Relaxed surfaces of La8P4Se3 (C2/m)

Miller indices refer to the conventional cell with roughly a = 12.1 Å, b = 12.1 Å, c = 8.5 Å, beta = 134.8°. A slab's termination, or an adsorbate's site, needn't be the most stable one. Unless it was free, the lattice is the bulk crystal's, which may come from another functional.

A (20-1) slab (16 La, 8 P and 6 Se atoms), relaxed in RPBE with the first 15 atoms held:
30
Lattice="8.6392 0 0 0.0061 8.6392 0 0 0 24.89" pbc="T T F"
Se 8.637 4.325 6.439
Se 4.331 8.634 6.439
La 6.591 6.586 6.749
P 8.637 8.631 6.697
La 2.068 2.066 6.832
La 6.56 2.08 6.849
La 2.085 6.558 6.849
La 0.037 0.037 9.647
La 4.261 0.045 9.689
P 2.155 2.153 9.689
P 6.474 2.153 9.689
La 0.048 4.261 9.689
La 4.273 4.27 9.731
P 2.158 6.473 9.689
Se 6.477 6.473 9.689
La 2.217 2.215 12.643
La 6.415 2.199 12.695
P 4.308 4.305 12.702
La 2.203 6.414 12.695
Se 8.632 4.303 12.759
La 6.4 6.395 12.753
Se 4.309 8.629 12.759
La 4.35 4.347 15.611
La 8.578 8.572 15.632
P 6.483 2.125 15.733
La 8.572 4.357 15.714
P 2.129 6.482 15.733
La 4.363 8.569 15.714
P 6.478 6.474 15.768
Se 2.136 2.135 15.899

A (20-1) slab (16 La, 8 P and 6 Se atoms), relaxed in RPBE with the first 15 atoms held:
30
Lattice="8.6392 0 0 0.0061 8.6392 0 0 0 24.89" pbc="T T F"
Se 2.135 2.134 6.482
P 6.484 2.125 6.638
P 2.129 6.482 6.638
P 6.479 6.474 6.591
La 4.348 4.345 6.749
La 8.575 4.354 6.682
La 4.36 8.572 6.682
La 8.579 8.573 6.734
La 6.4 6.396 9.582
La 2.219 2.217 9.731
La 6.412 2.203 9.657
P 4.31 4.307 9.657
Se 8.629 4.307 9.657
La 2.207 6.41 9.657
Se 4.313 8.626 9.657
La 0.046 0.046 12.606
La 4.257 0.049 12.714
P 6.479 2.148 12.667
P 2.154 2.152 12.679
La 0.052 4.257 12.714
La 4.267 4.264 12.652
P 2.153 6.477 12.667
Se 6.482 6.478 12.665
La 2.06 2.059 15.529
La 6.566 2.072 15.504
La 2.077 6.564 15.504
La 6.595 6.591 15.597
P 8.636 8.63 15.597
Se 8.635 4.325 15.943
Se 4.331 8.632 15.943

A (20-1) slab with H added as an adsorbate (1 H, 16 La, 8 P and 6 Se atoms), relaxed in RPBE with the first 15 atoms held:
31
Lattice="8.6392 0 0 0.0061 8.6392 0 0 0 24.89" pbc="T T F"
Se 2.135 2.134 6.482
P 6.484 2.125 6.638
P 2.129 6.482 6.638
P 6.479 6.474 6.591
La 4.348 4.345 6.749
La 8.575 4.354 6.682
La 4.36 8.572 6.682
La 8.579 8.573 6.734
La 6.4 6.396 9.582
La 2.219 2.217 9.731
La 6.412 2.203 9.657
P 4.31 4.307 9.657
Se 8.629 4.307 9.657
La 2.207 6.41 9.657
Se 4.313 8.626 9.657
La 0.044 0.055 12.6
P 6.477 2.146 12.648
La 4.255 0.036 12.707
P 2.152 2.149 12.659
La 4.265 4.233 12.705
La 0.051 4.26 12.714
P 2.153 6.472 12.669
Se 6.477 6.471 12.66
H 4.29 3.666 15.281
La 2.113 2.096 15.493
La 6.509 2.106 15.471
La 2.024 6.618 15.492
P 8.632 0.04 15.613
La 6.649 6.654 15.572
Se 8.629 4.345 15.95
Se 4.329 8.608 15.952

A (010) slab (16 La, 8 P and 6 Se atoms), relaxed in RPBE with the first 15 atoms held:
30
Lattice="8.6137 0 0 -0.031 8.6397 0 0 0 24.879" pbc="T T F"
Se 4.307 0 10.952
La 2.132 2.233 10.952
La 6.434 2.283 10.952
P -0.015 4.32 10.952
P 4.291 4.32 10.952
La 2.148 6.357 10.952
La 6.451 6.406 10.952
La -0.015 4.32 13.932
La 4.291 4.32 13.927
P 2.146 2.16 14.006
Se 6.453 2.16 14.006
Se 2.13 6.48 14.006
P 6.437 6.48 14.006
La 0 0 14.085
La 4.307 0 14.079
Se 6.455 2.151 7.734
Se 2.128 6.489 7.734
P 2.14 2.118 7.93
P 6.443 6.521 7.93
La 0 0 8.043
La 4.307 0 8.006
La -0.015 4.32 8.09
La 4.291 4.32 8.072
La 2.139 2.059 16.865
La 6.444 6.58 16.865
P 0 0 17.015
La 6.493 1.998 16.984
La 2.09 6.642 16.984
P 4.307 0 17.13
Se -0.015 4.32 17.254

A (010) slab (16 La, 8 P and 6 Se atoms), relaxed in RPBE with the first 15 atoms held:
30
Lattice="8.6137 0 0 -0.031 8.6397 0 0 0 24.879" pbc="T T F"
Se 6.455 2.151 6.484
Se 2.128 6.489 6.484
P 2.14 2.118 6.68
P 6.443 6.521 6.68
La 0 0 6.793
La 4.307 0 6.756
La -0.015 4.32 6.84
La 4.291 4.32 6.822
Se 4.307 0 9.702
La 2.132 2.233 9.702
La 6.434 2.283 9.702
P -0.015 4.32 9.702
P 4.291 4.32 9.702
La 2.148 6.357 9.702
La 6.451 6.406 9.702
La 0 0 12.692
P 2.14 2.154 12.726
Se 6.456 2.161 12.748
La -0.015 4.32 12.694
La 4.291 4.32 12.668
Se 2.127 6.479 12.748
P 6.443 6.486 12.726
La 4.307 0 12.783
La 2.132 2.052 15.576
La 6.451 6.588 15.576
P 0 0 15.665
La 6.498 1.992 15.706
La 2.085 6.648 15.706
P 4.307 0 15.848
Se -0.015 4.32 15.993

A (010) slab (16 La, 8 P and 6 Se atoms), relaxed in RPBE with the first 15 atoms held:
30
Lattice="8.6137 0 0 -0.031 8.6397 0 0 0 24.879" pbc="T T F"
Se -0.015 4.32 6.375
P 4.307 0 6.499
P 0 0 6.614
La 6.493 1.998 6.645
La 2.09 6.642 6.645
La 2.139 2.059 6.764
La 6.444 6.58 6.764
La 0 0 9.544
La 4.307 0 9.55
P 2.146 2.16 9.623
Se 6.453 2.16 9.623
Se 2.13 6.48 9.623
P 6.437 6.48 9.623
La -0.015 4.32 9.697
La 4.291 4.32 9.702
La 2.133 2.238 12.645
La 6.45 6.402 12.645
Se 4.307 0 12.667
La 6.431 2.288 12.667
P -0.015 4.32 12.676
P 4.291 4.32 12.651
La 2.152 6.352 12.667
La -0.015 4.32 15.532
La 4.291 4.32 15.536
La 0 0 15.567
La 4.307 0 15.609
P 2.14 2.117 15.68
P 6.443 6.522 15.68
Se 6.454 2.151 15.885
Se 2.128 6.489 15.885

A (010) slab with H added as an adsorbate (1 H, 16 La, 8 P and 6 Se atoms), relaxed in RPBE with the first 15 atoms held:
31
Lattice="8.6137 0 0 -0.031 8.6397 0 0 0 24.879" pbc="T T F"
Se 6.455 2.151 6.484
Se 2.128 6.489 6.484
P 2.14 2.118 6.68
P 6.443 6.521 6.68
La 0 0 6.793
La 4.307 0 6.756
La -0.015 4.32 6.84
La 4.291 4.32 6.822
Se 4.307 0 9.702
La 2.132 2.233 9.702
La 6.434 2.283 9.702
P -0.015 4.32 9.702
P 4.291 4.32 9.702
La 2.148 6.357 9.702
La 6.451 6.406 9.702
La 0.005 0.007 12.699
P 2.141 2.153 12.707
Se 6.459 2.158 12.718
La -0.013 4.322 12.692
La 4.294 4.292 12.721
Se 2.133 6.473 12.742
P 6.443 6.48 12.73
La 4.278 8.632 12.779
H 4.374 3.735 15.316
La 2.176 2.083 15.546
La 6.449 2.036 15.649
La 6.497 6.646 15.571
P 8.607 0.043 15.695
La 2.028 6.712 15.681
P 4.273 8.63 15.85
Se -0.011 4.349 16.005

A (001) slab (16 La, 8 P and 6 Se atoms), relaxed in RPBE with the first 15 atoms held:
30
Lattice="8.6237 0 0 -0.0249 8.6237 0 0 0 24.9676" pbc="T T F"
La 2.12 2.126 10.914
P 0 0 10.975
P 4.312 0 10.975
La 6.518 2.1 10.975
P -0.012 4.312 10.975
La 2.081 6.524 10.975
La 6.479 6.498 11.037
La 8.553 8.577 13.931
Se 2.156 2.162 14.031
Se 6.468 2.162 14.031
La 8.566 4.37 14.031
Se 2.144 6.474 14.031
P 6.456 6.474 14.031
La 4.345 8.578 14.031
La 4.359 4.371 14.131
Se 6.451 2.164 7.761
Se 6.428 6.446 7.8
Se 2.145 6.457 7.761
P 2.163 2.169 7.906
La 0.052 0.052 8.112
La 4.257 0.051 8.134
La 4.229 4.241 8.079
La 0.038 4.257 8.134
La 6.414 6.433 16.92
La 2.222 2.229 17.005
La 6.395 2.248 17.022
P 4.306 4.318 17.044
La 2.23 6.401 17.022
P 4.313 0.029 17.126
P 0.016 4.313 17.126

A (001) slab (16 La, 8 P and 6 Se atoms), relaxed in RPBE with the first 15 atoms held:
30
Lattice="8.6237 0 0 -0.0249 8.6237 0 0 0 24.9676" pbc="T T F"
Se 6.451 2.164 6.511
Se 6.428 6.446 6.55
Se 2.145 6.457 6.511
P 2.163 2.169 6.656
La 4.229 4.241 6.829
La 0.052 0.052 6.862
La 4.257 0.051 6.884
La 0.038 4.257 6.884
P 0 0 9.725
P 4.312 0 9.725
La 2.12 2.126 9.664
La 6.518 2.1 9.725
P -0.012 4.312 9.725
La 2.081 6.524 9.725
La 6.479 6.498 9.787
La 4.364 4.377 12.737
La 8.548 8.573 12.667
Se 2.161 2.168 12.767
Se 6.464 2.161 12.783
La 8.561 4.37 12.751
Se 2.143 6.471 12.783
P 6.45 6.469 12.766
La 4.345 8.573 12.751
La 6.406 6.425 15.64
La 2.224 2.231 15.721
La 6.387 2.25 15.75
P 4.304 4.316 15.693
La 2.232 6.393 15.75
P 4.308 0.026 15.859
P 0.014 4.309 15.859

A (001) slab (16 La, 8 P and 6 Se atoms), relaxed in RPBE with the first 15 atoms held:
30
Lattice="8.6237 0 0 -0.0249 8.6237 0 0 0 24.9676" pbc="T T F"
P 4.313 0.029 6.592
P 0.016 4.313 6.592
La 2.222 2.229 6.712
La 6.395 2.248 6.696
P 4.306 4.318 6.674
La 2.23 6.401 6.696
La 6.414 6.433 6.798
La 4.359 4.371 9.587
Se 2.156 2.162 9.687
Se 6.468 2.162 9.687
La 8.566 4.37 9.687
Se 2.144 6.474 9.687
P 6.456 6.474 9.687
La 4.345 8.578 9.687
La 8.553 8.577 9.787
La 6.528 2.089 12.74
P 8.607 4.315 12.723
La 2.071 6.534 12.74
La 6.491 6.51 12.683
P 4.29 8.62 12.723
P 8.596 8.621 12.72
La 2.108 2.114 12.762
La 0.053 0.053 15.589
La 4.255 0.053 15.564
La 4.228 4.24 15.614
La 0.04 4.255 15.564
P 2.164 2.17 15.783
Se 6.451 2.164 15.946
Se 6.427 6.446 15.911
Se 2.145 6.457 15.946

A (001) slab with H added as an adsorbate (1 H, 16 La, 8 P and 6 Se atoms), relaxed in RPBE with the first 15 atoms held:
31
Lattice="8.6237 0 0 -0.0249 8.6237 0 0 0 24.9676" pbc="T T F"
Se 6.451 2.164 6.511
Se 6.428 6.446 6.55
Se 2.145 6.457 6.511
P 2.163 2.169 6.656
La 4.229 4.241 6.829
La 0.052 0.052 6.862
La 4.257 0.051 6.884
La 0.038 4.257 6.884
P 0 0 9.725
P 4.312 0 9.725
La 2.12 2.126 9.664
La 6.518 2.1 9.725
P -0.012 4.312 9.725
La 2.081 6.524 9.725
La 6.479 6.498 9.787
La 4.372 4.389 12.75
La 8.56 4.368 12.743
P 6.453 6.471 12.749
La 4.35 8.576 12.748
La 8.552 8.554 12.722
Se 2.161 2.167 12.766
Se 6.47 2.16 12.776
Se 2.147 6.47 12.757
H 0.044 8.179 15.348
La 6.441 6.453 15.606
La 2.268 2.289 15.706
La 6.344 2.311 15.722
P 4.301 4.355 15.737
La 2.193 6.436 15.697
P 4.308 0.057 15.86
P 0.013 4.297 15.861
